Relaxed structures from a DFT study of Be on Ru's site at the coherent twin boundary on (10-12) in Ru (P63/mmc)

They can include metastable forms and reference structures, such as a clean host or a free molecule. Learned potentials proposed many of the starting structures, and made any amorphous part.

A guest at one site (BeRu263), relaxed in r2SCAN:
264
Lattice="8.1128 -6.3332 0 8.1128 6.3332 0 0 0 34.8499" pbc="T T T"
Ru 2.705 -0.4 0.47
Ru 5.409 -0.398 0.476
Ru 8.113 -0.398 0.477
Ru 10.817 -0.398 0.477
Ru 13.521 -0.398 0.476
Ru 8.112 5.934 0.47
Ru 5.408 -4.146 0.997
Ru 8.114 -4.149 0.993
Ru 10.816 -4.149 0.993
Ru 5.409 2.188 0.997
Ru 8.113 2.183 0.993
Ru 10.817 2.183 0.993
Ru 4.055 -2.14 2.032
Ru 6.764 -2.139 2.036
Ru 9.465 -2.13 2.05
Ru 12.166 -2.139 2.036
Ru 6.762 4.194 2.032
Ru 9.465 4.191 2.03
Ru 1.352 0.461 2.579
Ru 4.055 0.452 2.57
Ru 6.762 0.453 2.578
Ru 9.465 0.455 2.583
Ru 12.168 0.453 2.578
Ru 14.875 0.452 2.57
Ru 5.406 -3.863 3.634
Ru 8.117 -3.858 3.636
Ru 10.813 -3.858 3.636
Ru 5.411 2.47 3.634
Ru 8.112 2.471 3.628
Ru 10.818 2.471 3.628
Ru 2.705 -1.272 4.121
Ru 5.406 -1.27 4.123
Ru 13.524 -1.27 4.123
Ru 8.112 5.061 4.121
Ru 8.113 -1.278 4.151
Ru 10.817 -1.278 4.151
Ru 1.352 0.722 5.202
Ru 4.054 0.728 5.204
Ru 6.764 0.715 5.213
Ru 9.465 0.715 5.225
Ru 12.166 0.715 5.213
Ru 14.876 0.728 5.204
Ru 4.044 -3.048 5.748
Ru 6.772 -3.025 5.736
Ru 12.158 -3.025 5.736
Ru 6.773 3.285 5.748
Ru 9.465 3.297 5.736
Ru 9.465 -3.019 5.766
Ru 2.708 -1.04 6.699
Ru 5.399 -1.049 6.685
Ru 13.531 -1.049 6.685
Ru 8.11 5.293 6.699
Ru 8.156 -1.018 6.762
Ru 10.774 -1.018 6.762
Ru 8.108 -4.656 7.33
Ru 2.709 1.677 7.33
Ru 5.398 1.703 7.339
Ru 8.132 1.661 7.334
Ru 10.798 1.661 7.334
Ru 13.531 1.703 7.339
Ru 4.054 -2.761 8.64
Ru 6.776 -2.741 8.64
Ru 9.465 -2.688 8.64
Ru 12.153 -2.741 8.64
Ru 1.352 -0.164 8.64
Ru 4.083 -0.165 8.64
Ru 6.71 -0.155 8.64
Ru 12.22 -0.155 8.64
Ru 14.847 -0.165 8.64
Be 9.465 -0.053 8.64
Ru 6.763 3.572 8.64
Ru 9.465 3.577 8.64
Ru 8.108 -4.656 9.95
Ru 2.709 1.677 9.95
Ru 5.398 1.703 9.94
Ru 8.132 1.661 9.946
Ru 10.798 1.661 9.946
Ru 13.531 1.703 9.94
Ru 8.156 -1.018 10.517
Ru 10.774 -1.018 10.517
Ru 2.708 -1.04 10.58
Ru 5.399 -1.049 10.594
Ru 13.531 -1.049 10.594
Ru 8.11 5.293 10.58
Ru 4.044 -3.048 11.532
Ru 6.772 -3.025 11.544
Ru 9.465 -3.019 11.513
Ru 12.158 -3.025 11.544
Ru 6.773 3.285 11.532
Ru 9.465 3.297 11.543
Ru 1.352 0.722 12.078
Ru 4.054 0.728 12.075
Ru 6.764 0.715 12.067
Ru 9.465 0.715 12.054
Ru 12.166 0.715 12.067
Ru 14.876 0.728 12.075
Ru 8.113 -1.278 13.128
Ru 10.817 -1.278 13.128
Ru 2.705 -1.272 13.159
Ru 5.406 -1.27 13.156
Ru 13.524 -1.27 13.156
Ru 8.112 5.061 13.159
Ru 5.406 -3.863 13.645
Ru 8.117 -3.858 13.643
Ru 10.813 -3.858 13.643
Ru 5.411 2.47 13.645
Ru 8.112 2.471 13.651
Ru 10.818 2.471 13.651
Ru 1.352 0.461 14.7
Ru 4.055 0.452 14.709
Ru 6.762 0.453 14.701
Ru 9.465 0.455 14.696
Ru 12.168 0.453 14.701
Ru 14.875 0.452 14.709
Ru 4.055 -2.14 15.248
Ru 6.764 -2.139 15.244
Ru 9.465 -2.13 15.23
Ru 12.166 -2.139 15.244
Ru 6.762 4.194 15.248
Ru 9.465 4.191 15.25
Ru 5.408 -4.146 16.282
Ru 8.114 -4.149 16.286
Ru 10.816 -4.149 16.286
Ru 5.409 2.188 16.282
Ru 8.113 2.183 16.286
Ru 10.817 2.183 16.286
Ru 2.705 -0.4 16.809
Ru 5.409 -0.398 16.804
Ru 8.113 -0.398 16.802
Ru 10.817 -0.398 16.802
Ru 13.521 -0.398 16.804
Ru 8.112 5.934 16.809
Ru 4.057 -2.419 17.874
Ru 6.761 -2.416 17.87
Ru 9.465 -2.418 17.867
Ru 12.169 -2.416 17.87
Ru 6.76 3.915 17.874
Ru 9.465 3.92 17.871
Ru 6.761 -5.001 18.392
Ru 9.465 -5.001 18.392
Ru 4.056 1.332 18.392
Ru 6.761 1.333 18.391
Ru 9.465 1.332 18.393
Ru 12.169 1.333 18.391
Ru 2.704 -0.678 19.433
Ru 5.409 -0.677 19.431
Ru 8.112 -0.677 19.431
Ru 10.817 -0.677 19.431
Ru 13.521 -0.677 19.431
Ru 8.113 5.656 19.433
Ru 5.408 -3.271 19.973
Ru 8.113 -3.27 19.972
Ru 10.817 -3.27 19.972
Ru 5.409 3.063 19.973
Ru 8.113 3.063 19.973
Ru 10.817 3.063 19.973
Ru 1.352 1.044 21.032
Ru 4.057 1.046 21.031
Ru 6.761 1.044 21.032
Ru 9.465 1.045 21.032
Ru 12.169 1.044 21.032
Ru 14.873 1.046 21.031
Ru 4.056 -1.544 21.528
Ru 6.761 -1.543 21.526
Ru 9.465 -1.544 21.525
Ru 12.169 -1.543 21.526
Ru 6.761 4.79 21.528
Ru 9.465 4.79 21.527
Ru 5.409 -3.533 22.607
Ru 8.113 -3.533 22.607
Ru 10.817 -3.533 22.607
Ru 5.408 2.8 22.607
Ru 8.113 2.799 22.608
Ru 10.817 2.799 22.608
Ru 8.113 -6.115 23.14
Ru 2.704 0.218 23.14
Ru 5.408 0.219 23.139
Ru 8.112 0.219 23.139
Ru 10.818 0.219 23.139
Ru 13.522 0.219 23.139
Ru 4.057 -1.78 24.109
Ru 6.761 -1.78 24.11
Ru 9.465 -1.78 24.108
Ru 12.169 -1.78 24.11
Ru 6.76 4.553 24.109
Ru 9.465 4.552 24.11
Ru 6.761 -4.507 24.753
Ru 9.465 -4.508 24.753
Ru 4.056 1.826 24.753
Ru 6.761 1.824 24.754
Ru 9.465 1.827 24.752
Ru 12.169 1.824 24.754
Ru 5.408 -2.654 26.065
Ru 8.114 -2.654 26.065
Ru 10.816 -2.654 26.065
Ru 2.704 -0.065 26.065
Ru 5.408 -0.065 26.065
Ru 8.113 -0.064 26.065
Ru 10.817 -0.064 26.065
Ru 13.522 -0.065 26.065
Ru 5.409 3.679 26.065
Ru 8.112 3.679 26.065
Ru 10.818 3.679 26.065
Ru 8.113 6.269 26.065
Ru 6.761 -4.507 27.376
Ru 9.465 -4.508 27.376
Ru 4.056 1.826 27.376
Ru 6.761 1.824 27.375
Ru 9.465 1.827 27.377
Ru 12.169 1.824 27.375
Ru 4.057 -1.78 28.02
Ru 6.761 -1.78 28.019
Ru 9.465 -1.78 28.021
Ru 12.169 -1.78 28.019
Ru 6.76 4.553 28.02
Ru 9.465 4.552 28.019
Ru 8.113 -6.115 28.989
Ru 2.704 0.218 28.989
Ru 5.408 0.219 28.99
Ru 8.112 0.219 28.99
Ru 10.818 0.219 28.99
Ru 13.522 0.219 28.99
Ru 5.409 -3.533 29.522
Ru 8.113 -3.533 29.523
Ru 10.817 -3.533 29.523
Ru 5.408 2.8 29.522
Ru 8.113 2.799 29.522
Ru 10.817 2.799 29.522
Ru 4.056 -1.544 30.601
Ru 6.761 -1.543 30.603
Ru 9.465 -1.544 30.604
Ru 12.169 -1.543 30.603
Ru 6.761 4.79 30.601
Ru 9.465 4.79 30.602
Ru 1.352 1.044 31.097
Ru 4.057 1.046 31.098
Ru 6.761 1.044 31.097
Ru 9.465 1.045 31.097
Ru 12.169 1.044 31.097
Ru 14.873 1.046 31.098
Ru 5.408 -3.271 32.156
Ru 8.113 -3.27 32.157
Ru 10.817 -3.27 32.157
Ru 5.409 3.063 32.156
Ru 8.113 3.063 32.156
Ru 10.817 3.063 32.156
Ru 2.704 -0.678 32.696
Ru 5.409 -0.677 32.698
Ru 8.112 -0.677 32.699
Ru 10.817 -0.677 32.699
Ru 13.521 -0.677 32.698
Ru 8.113 5.656 32.696
Ru 6.761 -5.001 33.737
Ru 9.465 -5.001 33.737
Ru 4.056 1.332 33.737
Ru 6.761 1.333 33.738
Ru 9.465 1.332 33.737
Ru 12.169 1.333 33.738
Ru 4.057 -2.419 34.255
Ru 6.761 -2.416 34.259
Ru 9.465 -2.418 34.263
Ru 12.169 -2.416 34.259
Ru 6.76 3.915 34.255
Ru 9.465 3.92 34.258

A guest at one site (BeRu263), relaxed in r2SCAN:
264
Lattice="8.1128 -6.3332 0 8.1128 6.3332 0 0 0 34.8499" pbc="T T T"
Ru 2.704 -0.4 0.458
Ru 5.408 -0.397 0.461
Ru 8.111 -0.397 0.461
Ru 10.819 -0.397 0.461
Ru 13.522 -0.397 0.461
Ru 8.113 5.933 0.458
Ru 5.409 -4.146 0.981
Ru 8.112 -4.148 0.976
Ru 10.818 -4.148 0.976
Ru 5.408 2.187 0.981
Ru 8.112 2.185 0.978
Ru 10.817 2.185 0.978
Ru 4.056 -2.139 2.017
Ru 6.758 -2.137 2.016
Ru 9.465 -2.14 2.014
Ru 12.171 -2.137 2.016
Ru 6.761 4.194 2.017
Ru 9.465 4.198 2.022
Ru 1.352 0.455 2.558
Ru 4.058 0.458 2.567
Ru 6.759 0.455 2.562
Ru 9.465 0.457 2.559
Ru 12.171 0.455 2.562
Ru 14.872 0.458 2.567
Ru 5.408 -3.859 3.619
Ru 8.111 -3.862 3.605
Ru 10.819 -3.862 3.605
Ru 5.409 2.474 3.619
Ru 8.114 2.472 3.617
Ru 10.816 2.472 3.617
Ru 2.706 -1.271 4.11
Ru 5.408 -1.27 4.11
Ru 8.111 -1.269 4.102
Ru 10.819 -1.269 4.102
Ru 13.522 -1.27 4.11
Ru 8.111 5.062 4.11
Ru 1.352 0.73 5.191
Ru 4.055 0.725 5.196
Ru 6.765 0.713 5.2
Ru 9.465 0.724 5.188
Ru 12.165 0.713 5.2
Ru 14.875 0.725 5.196
Ru 4.054 -3.038 5.727
Ru 6.764 -3.032 5.721
Ru 9.465 -3.039 5.691
Ru 12.166 -3.032 5.721
Ru 6.764 3.296 5.727
Ru 9.465 3.309 5.729
Ru 2.7 -1.037 6.69
Ru 5.407 -1.04 6.693
Ru 8.109 -1.039 6.681
Ru 10.821 -1.039 6.681
Ru 13.523 -1.04 6.693
Ru 8.117 5.296 6.69
Ru 8.125 -4.652 7.298
Ru 2.692 1.681 7.298
Ru 5.397 1.7 7.336
Ru 8.119 1.689 7.334
Ru 10.811 1.689 7.334
Ru 13.533 1.7 7.336
Be 9.465 -2.822 8.64
Ru 4.081 -2.745 8.64
Ru 6.821 -2.724 8.64
Ru 12.109 -2.724 8.64
Ru 1.352 -0.152 8.64
Ru 4.055 -0.156 8.64
Ru 6.761 -0.15 8.64
Ru 9.465 -0.237 8.64
Ru 12.169 -0.15 8.64
Ru 14.875 -0.156 8.64
Ru 6.736 3.588 8.64
Ru 9.465 3.59 8.64
Ru 5.397 1.7 9.944
Ru 8.119 1.689 9.945
Ru 10.811 1.689 9.945
Ru 13.533 1.7 9.944
Ru 8.125 -4.652 9.981
Ru 2.692 1.681 9.981
Ru 2.7 -1.037 10.589
Ru 5.407 -1.04 10.586
Ru 8.109 -1.039 10.598
Ru 10.821 -1.039 10.598
Ru 13.523 -1.04 10.586
Ru 8.117 5.296 10.589
Ru 4.054 -3.038 11.552
Ru 6.764 -3.032 11.558
Ru 9.465 -3.039 11.589
Ru 12.166 -3.032 11.558
Ru 6.764 3.296 11.552
Ru 9.465 3.309 11.55
Ru 1.352 0.73 12.088
Ru 4.055 0.725 12.083
Ru 6.765 0.713 12.079
Ru 9.465 0.724 12.092
Ru 12.165 0.713 12.079
Ru 14.875 0.725 12.083
Ru 2.706 -1.271 13.17
Ru 5.408 -1.27 13.169
Ru 8.111 -1.269 13.178
Ru 10.819 -1.269 13.178
Ru 13.522 -1.27 13.169
Ru 8.111 5.062 13.17
Ru 5.408 -3.859 13.66
Ru 8.111 -3.862 13.674
Ru 10.819 -3.862 13.674
Ru 5.409 2.474 13.66
Ru 8.114 2.472 13.662
Ru 10.816 2.472 13.662
Ru 1.352 0.455 14.721
Ru 4.058 0.458 14.713
Ru 6.759 0.455 14.717
Ru 9.465 0.457 14.721
Ru 12.171 0.455 14.717
Ru 14.872 0.458 14.713
Ru 4.056 -2.139 15.262
Ru 6.758 -2.137 15.263
Ru 9.465 -2.14 15.265
Ru 12.171 -2.137 15.263
Ru 6.761 4.194 15.262
Ru 9.465 4.198 15.257
Ru 5.409 -4.146 16.298
Ru 8.112 -4.148 16.304
Ru 10.818 -4.148 16.304
Ru 5.408 2.187 16.298
Ru 8.112 2.185 16.301
Ru 10.817 2.185 16.301
Ru 2.704 -0.4 16.821
Ru 5.408 -0.397 16.818
Ru 8.111 -0.397 16.818
Ru 10.819 -0.397 16.818
Ru 13.522 -0.397 16.818
Ru 8.113 5.933 16.821
Ru 4.057 -2.416 17.884
Ru 6.76 -2.417 17.887
Ru 9.465 -2.416 17.886
Ru 12.169 -2.417 17.887
Ru 6.761 3.917 17.884
Ru 9.465 3.916 17.885
Ru 6.76 -5 18.405
Ru 9.465 -5.002 18.405
Ru 4.057 1.333 18.405
Ru 6.76 1.333 18.404
Ru 9.465 1.335 18.401
Ru 12.169 1.333 18.404
Ru 2.705 -0.676 19.443
Ru 5.408 -0.677 19.443
Ru 8.113 -0.677 19.443
Ru 10.817 -0.677 19.443
Ru 13.522 -0.677 19.443
Ru 8.112 5.657 19.443
Ru 5.409 -3.27 19.984
Ru 8.113 -3.27 19.983
Ru 10.817 -3.27 19.983
Ru 5.408 3.063 19.984
Ru 8.113 3.063 19.982
Ru 10.817 3.063 19.982
Ru 1.352 1.046 21.041
Ru 4.056 1.045 21.041
Ru 6.761 1.046 21.04
Ru 9.465 1.045 21.04
Ru 12.169 1.046 21.04
Ru 14.874 1.045 21.041
Ru 4.057 -1.543 21.534
Ru 6.761 -1.544 21.535
Ru 9.465 -1.543 21.535
Ru 12.169 -1.544 21.535
Ru 6.761 4.79 21.534
Ru 9.465 4.789 21.535
Ru 5.409 -3.533 22.614
Ru 8.113 -3.533 22.614
Ru 10.817 -3.533 22.614
Ru 5.409 2.8 22.614
Ru 8.113 2.8 22.613
Ru 10.817 2.8 22.613
Ru 8.113 -6.115 23.146
Ru 2.704 0.218 23.146
Ru 5.409 0.219 23.146
Ru 8.113 0.218 23.145
Ru 10.817 0.218 23.145
Ru 13.521 0.219 23.146
Ru 4.056 -1.78 24.114
Ru 6.761 -1.778 24.114
Ru 9.465 -1.779 24.115
Ru 12.169 -1.778 24.114
Ru 6.761 4.554 24.114
Ru 9.465 4.554 24.114
Ru 6.761 -4.509 24.755
Ru 9.465 -4.508 24.755
Ru 4.056 1.824 24.755
Ru 6.761 1.826 24.754
Ru 9.465 1.825 24.755
Ru 12.169 1.826 24.754
Ru 5.409 -2.656 26.065
Ru 8.112 -2.656 26.065
Ru 10.818 -2.656 26.065
Ru 2.704 -0.067 26.065
Ru 5.409 -0.067 26.065
Ru 8.113 -0.067 26.065
Ru 10.817 -0.067 26.065
Ru 13.521 -0.067 26.065
Ru 5.408 3.677 26.065
Ru 8.113 3.677 26.065
Ru 10.817 3.677 26.065
Ru 8.113 6.266 26.065
Ru 6.761 -4.509 27.374
Ru 9.465 -4.508 27.375
Ru 4.056 1.824 27.374
Ru 6.761 1.826 27.375
Ru 9.465 1.825 27.374
Ru 12.169 1.826 27.375
Ru 4.056 -1.78 28.015
Ru 6.761 -1.778 28.016
Ru 9.465 -1.779 28.015
Ru 12.169 -1.778 28.016
Ru 6.761 4.554 28.015
Ru 9.465 4.554 28.015
Ru 8.113 -6.115 28.984
Ru 2.704 0.218 28.984
Ru 5.409 0.219 28.984
Ru 8.113 0.218 28.984
Ru 10.817 0.218 28.984
Ru 13.521 0.219 28.984
Ru 5.409 -3.533 29.515
Ru 8.113 -3.533 29.515
Ru 10.817 -3.533 29.515
Ru 5.409 2.8 29.515
Ru 8.113 2.8 29.516
Ru 10.817 2.8 29.516
Ru 4.057 -1.543 30.595
Ru 6.761 -1.544 30.594
Ru 9.465 -1.543 30.594
Ru 12.169 -1.544 30.594
Ru 6.761 4.79 30.595
Ru 9.465 4.789 30.594
Ru 1.352 1.046 31.089
Ru 4.056 1.045 31.088
Ru 6.761 1.046 31.09
Ru 9.465 1.045 31.089
Ru 12.169 1.046 31.09
Ru 14.874 1.045 31.088
Ru 5.409 -3.27 32.145
Ru 8.113 -3.27 32.146
Ru 10.817 -3.27 32.146
Ru 5.408 3.063 32.145
Ru 8.113 3.063 32.147
Ru 10.817 3.063 32.147
Ru 2.705 -0.676 32.686
Ru 5.408 -0.677 32.686
Ru 8.113 -0.677 32.686
Ru 10.817 -0.677 32.686
Ru 13.522 -0.677 32.686
Ru 8.112 5.657 32.686
Ru 6.76 -5 33.725
Ru 9.465 -5.002 33.724
Ru 4.057 1.333 33.725
Ru 6.76 1.333 33.725
Ru 9.465 1.335 33.728
Ru 12.169 1.333 33.725
Ru 4.057 -2.416 34.246
Ru 6.76 -2.417 34.242
Ru 9.465 -2.416 34.243
Ru 12.169 -2.417 34.242
Ru 6.761 3.917 34.246
Ru 9.465 3.916 34.245

A guest at one site (BeRu263), relaxed in r2SCAN:
264
Lattice="8.1128 -6.3332 0 8.1128 6.3332 0 0 0 34.8499" pbc="T T T"
Ru 2.705 -0.413 0.469
Ru 5.408 -0.412 0.47
Ru 8.113 -0.413 0.467
Ru 10.818 -0.412 0.47
Ru 13.521 -0.413 0.469
Ru 8.113 5.926 0.476
Ru 5.41 -4.162 0.989
Ru 8.113 -4.163 0.989
Ru 10.816 -4.162 0.989
Ru 5.41 2.17 0.985
Ru 8.113 2.175 0.991
Ru 10.816 2.17 0.985
Ru 4.061 -2.155 2.025
Ru 6.763 -2.157 2.028
Ru 9.462 -2.157 2.028
Ru 12.164 -2.155 2.025
Ru 6.76 4.181 2.024
Ru 9.465 4.181 2.024
Ru 1.351 0.441 2.575
Ru 4.059 0.44 2.57
Ru 6.759 0.436 2.565
Ru 9.467 0.436 2.565
Ru 12.167 0.44 2.57
Ru 14.875 0.441 2.575
Ru 5.409 -3.879 3.629
Ru 8.113 -3.872 3.631
Ru 10.816 -3.879 3.629
Ru 5.41 2.462 3.625
Ru 8.113 2.454 3.623
Ru 10.816 2.462 3.625
Ru 2.705 -1.285 4.115
Ru 5.419 -1.297 4.134
Ru 8.113 -1.284 4.123
Ru 10.807 -1.297 4.134
Ru 13.521 -1.285 4.115
Ru 8.113 5.043 4.124
Ru 1.331 0.682 5.217
Ru 4.058 0.706 5.194
Ru 6.759 0.703 5.201
Ru 9.466 0.703 5.201
Ru 12.167 0.706 5.194
Ru 14.894 0.682 5.217
Ru 6.782 -3.064 5.747
Ru 9.444 -3.064 5.747
Ru 4.052 -3.046 5.719
Ru 12.174 -3.046 5.719
Ru 6.757 3.281 5.716
Ru 9.469 3.281 5.716
Ru 5.416 -1.065 6.702
Ru 8.113 -1.061 6.696
Ru 10.81 -1.065 6.702
Ru 2.707 -1.046 6.69
Ru 13.519 -1.046 6.69
Ru 8.113 5.265 6.679
Be 8.113 -4.582 7.319
Ru 2.718 1.704 7.334
Ru 5.387 1.698 7.338
Ru 8.113 1.702 7.345
Ru 10.839 1.698 7.338
Ru 13.508 1.704 7.334
Ru 4.054 -2.744 8.636
Ru 12.172 -2.744 8.636
Ru 4.063 -0.158 8.631
Ru 12.163 -0.158 8.631
Ru 1.328 -0.097 8.59
Ru 6.762 -0.143 8.634
Ru 9.464 -0.143 8.634
Ru 14.897 -0.097 8.59
Ru 6.761 3.604 8.646
Ru 9.464 3.604 8.646
Ru 6.773 -2.721 8.661
Ru 9.453 -2.721 8.661
Ru 2.699 1.71 9.946
Ru 13.527 1.71 9.946
Ru 8.113 -4.656 9.952
Ru 5.408 1.697 9.952
Ru 8.113 1.704 9.951
Ru 10.818 1.697 9.952
Ru 2.684 -1.012 10.56
Ru 5.412 -1.029 10.58
Ru 8.113 -1.025 10.583
Ru 10.814 -1.029 10.58
Ru 13.542 -1.012 10.56
Ru 8.113 5.338 10.554
Ru 4.052 -3.015 11.549
Ru 12.174 -3.015 11.549
Ru 6.763 3.322 11.543
Ru 9.462 3.322 11.543
Ru 6.763 -3.018 11.554
Ru 9.463 -3.018 11.554
Ru 1.351 0.731 12.088
Ru 4.055 0.736 12.076
Ru 6.76 0.736 12.088
Ru 9.466 0.736 12.088
Ru 12.171 0.736 12.076
Ru 14.874 0.731 12.088
Ru 2.704 -1.253 13.148
Ru 13.522 -1.253 13.148
Ru 5.408 -1.257 13.156
Ru 8.113 -1.256 13.163
Ru 10.818 -1.257 13.156
Ru 8.113 5.071 13.154
Ru 8.113 2.491 13.65
Ru 5.408 -3.846 13.657
Ru 8.113 -3.847 13.658
Ru 10.818 -3.846 13.657
Ru 5.411 2.484 13.653
Ru 10.815 2.484 13.653
Ru 1.353 0.466 14.713
Ru 4.056 0.466 14.712
Ru 6.76 0.466 14.715
Ru 9.465 0.466 14.715
Ru 12.17 0.466 14.712
Ru 14.872 0.466 14.713
Ru 4.055 -2.126 15.252
Ru 6.759 -2.129 15.255
Ru 9.467 -2.129 15.255
Ru 12.17 -2.126 15.252
Ru 6.762 4.206 15.253
Ru 9.464 4.206 15.253
Ru 5.408 -4.136 16.293
Ru 8.113 -4.137 16.293
Ru 10.817 -4.136 16.293
Ru 5.409 2.198 16.289
Ru 8.113 2.195 16.295
Ru 10.817 2.198 16.289
Ru 2.704 -0.387 16.81
Ru 5.408 -0.388 16.812
Ru 8.113 -0.384 16.81
Ru 10.818 -0.388 16.812
Ru 13.522 -0.387 16.81
Ru 8.113 5.945 16.811
Ru 4.056 -2.409 17.879
Ru 6.761 -2.408 17.879
Ru 9.465 -2.408 17.879
Ru 12.17 -2.409 17.879
Ru 6.76 3.925 17.878
Ru 9.465 3.925 17.878
Ru 6.761 -4.993 18.398
Ru 9.465 -4.993 18.398
Ru 4.057 1.34 18.398
Ru 6.76 1.339 18.399
Ru 9.465 1.339 18.399
Ru 12.169 1.34 18.398
Ru 2.704 -0.669 19.437
Ru 5.409 -0.669 19.436
Ru 8.113 -0.669 19.438
Ru 10.817 -0.669 19.436
Ru 13.521 -0.669 19.437
Ru 8.113 5.664 19.436
Ru 5.409 -3.263 19.978
Ru 8.113 -3.262 19.978
Ru 10.817 -3.263 19.978
Ru 5.408 3.071 19.977
Ru 8.113 3.07 19.978
Ru 10.817 3.071 19.977
Ru 1.352 1.051 21.036
Ru 4.056 1.051 21.037
Ru 6.761 1.051 21.036
Ru 9.465 1.051 21.036
Ru 12.169 1.051 21.037
Ru 14.873 1.051 21.036
Ru 4.057 -1.538 21.531
Ru 6.76 -1.539 21.532
Ru 9.465 -1.539 21.532
Ru 12.169 -1.538 21.531
Ru 6.761 4.794 21.531
Ru 9.465 4.794 21.531
Ru 5.408 -3.529 22.61
Ru 8.113 -3.529 22.611
Ru 10.817 -3.529 22.61
Ru 5.408 2.804 22.611
Ru 8.113 2.804 22.61
Ru 10.817 2.804 22.611
Ru 8.113 -6.11 23.14
Ru 2.704 0.222 23.142
Ru 5.409 0.222 23.14
Ru 8.113 0.221 23.142
Ru 10.817 0.222 23.14
Ru 13.522 0.222 23.142
Ru 4.056 -1.777 24.113
Ru 6.76 -1.777 24.112
Ru 9.465 -1.777 24.112
Ru 12.169 -1.777 24.113
Ru 6.761 4.557 24.113
Ru 9.465 4.557 24.113
Ru 6.761 -4.509 24.756
Ru 9.465 -4.509 24.756
Ru 4.056 1.824 24.755
Ru 6.761 1.824 24.755
Ru 9.465 1.824 24.755
Ru 12.169 1.824 24.755
Ru 5.409 -2.657 26.064
Ru 8.113 -2.656 26.064
Ru 10.817 -2.657 26.064
Ru 2.704 -0.068 26.064
Ru 5.409 -0.067 26.067
Ru 8.113 -0.067 26.064
Ru 10.817 -0.067 26.067
Ru 13.521 -0.068 26.064
Ru 5.409 3.676 26.064
Ru 8.113 3.676 26.064
Ru 10.817 3.676 26.064
Ru 8.113 6.266 26.068
Ru 6.76 -4.51 27.376
Ru 9.465 -4.51 27.376
Ru 4.056 1.822 27.376
Ru 6.761 1.822 27.376
Ru 9.465 1.822 27.376
Ru 12.17 1.822 27.376
Ru 4.056 -1.787 28.018
Ru 6.761 -1.787 28.018
Ru 9.465 -1.787 28.018
Ru 12.169 -1.787 28.018
Ru 6.761 4.547 28.019
Ru 9.465 4.547 28.019
Ru 8.113 -6.121 28.987
Ru 2.704 0.212 28.988
Ru 5.409 0.211 28.985
Ru 8.113 0.212 28.987
Ru 10.817 0.211 28.985
Ru 13.521 0.212 28.988
Ru 5.409 -3.542 29.52
Ru 8.113 -3.541 29.519
Ru 10.817 -3.542 29.52
Ru 5.409 2.793 29.52
Ru 8.113 2.791 29.519
Ru 10.817 2.793 29.52
Ru 4.056 -1.553 30.599
Ru 6.761 -1.553 30.6
Ru 9.465 -1.553 30.6
Ru 12.169 -1.553 30.599
Ru 6.761 4.78 30.599
Ru 9.465 4.78 30.599
Ru 1.353 1.035 31.095
Ru 4.056 1.036 31.094
Ru 6.761 1.035 31.093
Ru 9.465 1.035 31.093
Ru 12.17 1.036 31.094
Ru 14.873 1.035 31.095
Ru 5.408 -3.279 32.154
Ru 8.113 -3.279 32.152
Ru 10.817 -3.279 32.154
Ru 5.409 3.054 32.151
Ru 8.113 3.054 32.153
Ru 10.817 3.054 32.151
Ru 2.704 -0.686 32.694
Ru 5.409 -0.688 32.694
Ru 8.113 -0.684 32.695
Ru 10.817 -0.688 32.694
Ru 13.522 -0.686 32.694
Ru 8.113 5.646 32.695
Ru 6.761 -5.013 33.732
Ru 9.465 -5.013 33.732
Ru 4.057 1.319 33.732
Ru 6.761 1.318 33.729
Ru 9.464 1.318 33.729
Ru 12.169 1.319 33.732
Ru 4.057 -2.43 34.251
Ru 6.76 -2.431 34.252
Ru 9.466 -2.431 34.252
Ru 12.169 -2.43 34.251
Ru 6.761 3.902 34.251
Ru 9.464 3.902 34.251
